Relaxed surfaces of CuAgSc2O4 (R-3m)

Miller indices refer to the conventional cell with roughly a = 3.2 Å, c = 35.8 Å. A slab's termination, or an adsorbate's site, needn't be the most stable one. Unless it was free, the lattice is the bulk crystal's, which may come from another functional.

A (10-14) slab (4 Ag, 4 Cu, 16 O and 8 Sc atoms), relaxed in r2SCAN+rVV10:
32
Lattice="3.1963 0 0 0 12.4226 0 0 0 24.0589" pbc="T T F"
O 0 0.065 7.597
O 0 6.521 7.581
Sc 1.598 7.589 8.145
Sc 1.598 1.118 8.198
Ag 0 4.561 8.196
Cu 0 10.78 8.188
O 0 2.533 8.618
O 0 9.003 8.566
O 1.598 0.93 10.213
O 1.598 7.398 10.159
Sc 0 2.25 10.699
Sc 0 8.711 10.65
Ag 1.598 5.413 10.757
Cu 1.598 11.617 10.752
O 1.598 3.429 11.338
O 1.598 9.888 11.299
O 0 8.171 12.721
O 0 1.712 12.76
Ag 0 6.188 13.302
Cu 0 12.406 13.306
Sc 1.598 2.889 13.409
Sc 1.598 9.35 13.36
O 0 10.67 13.846
O 0 4.202 13.9
O 1.598 9.067 15.44
O 1.598 2.597 15.493
Cu 1.598 0.82 15.871
Sc 0 4.011 15.914
Ag 1.598 7.04 15.863
Sc 0 10.482 15.861
O 1.598 5.08 16.477
O 1.598 11.535 16.462

A (10-17) slab (10 Ag, 10 Cu, 40 O and 20 Sc atoms), relaxed in r2SCAN+rVV10:
80
Lattice="6.3927 0 0 -1.5982 13.5061 0 0 0 27.0553" pbc="T T F"
O 3.196 11.121 7.877
O 0 11.164 7.921
Ag 1.598 2.377 8.153
Sc 1.627 12.33 8.275
Sc 4.765 12.33 8.275
O 1.598 0.269 8.425
O 4.795 0.212 8.455
Cu -0.001 9.58 8.78
Cu 3.198 9.556 8.764
O 0.003 5.281 8.899
O 3.193 5.28 8.899
Sc 1.598 6.46 9.313
Sc 4.794 6.453 9.308
O -0.002 7.888 9.475
O 3.198 7.88 9.482
Ag -0.053 3.557 9.994
Ag 3.249 3.557 9.994
O 1.596 12.504 10.312
O 4.797 12.504 10.312
Sc 4.795 0.397 10.447
Sc 1.598 0.33 10.539
O 0.009 1.701 10.89
O 3.188 1.701 10.89
Cu 1.594 10.88 11.121
Cu 4.798 10.88 11.12
O 1.596 6.576 11.331
O 4.797 6.574 11.328
Sc 0 7.975 11.592
Sc 3.196 7.969 11.602
O 1.599 9.263 11.944
O 4.794 9.263 11.944
Ag 1.598 4.767 12.36
Ag 4.795 4.771 12.363
O 4.794 0.288 12.65
O 1.598 0.279 12.667
Sc -0.006 1.597 12.993
Sc 3.202 1.598 12.993
O 1.598 2.953 13.348
O 4.795 2.957 13.35
Cu 0 12.177 13.539
Cu 3.196 12.188 13.516
O 0 7.902 13.705
O 3.197 7.906 13.707
Sc 1.592 9.261 14.062
Sc 4.8 9.261 14.062
O 0 10.57 14.406
O 3.196 10.579 14.388
Ag -0.001 6.088 14.692
Ag 3.197 6.092 14.695
O 0.001 1.596 15.111
O 3.196 1.596 15.111
Sc 1.598 2.89 15.454
Sc 4.795 2.883 15.463
O -0.002 4.284 15.727
O 3.199 4.283 15.725
Cu 1.602 13.485 15.934
Cu 4.791 13.485 15.935
O 1.607 9.157 16.165
O 4.786 9.157 16.165
Sc 3.196 10.529 16.516
Sc 0 10.461 16.608
O 1.6 11.861 16.743
O 4.792 11.861 16.743
Ag 1.545 7.302 17.062
Ag 4.847 7.302 17.061
O 1.597 2.979 17.573
O 4.796 2.971 17.58
Sc 0 4.406 17.747
Sc 3.197 4.399 17.742
O 1.601 5.578 18.157
O 4.792 5.577 18.156
Cu 1.597 1.303 18.292
Cu 4.796 1.278 18.275
O 0 10.647 18.601
O 3.196 10.589 18.63
Sc 1.569 12.035 18.78
Sc 4.824 12.035 18.78
Ag 3.196 8.482 18.903
O 3.196 13.201 19.135
O 0 13.244 19.178
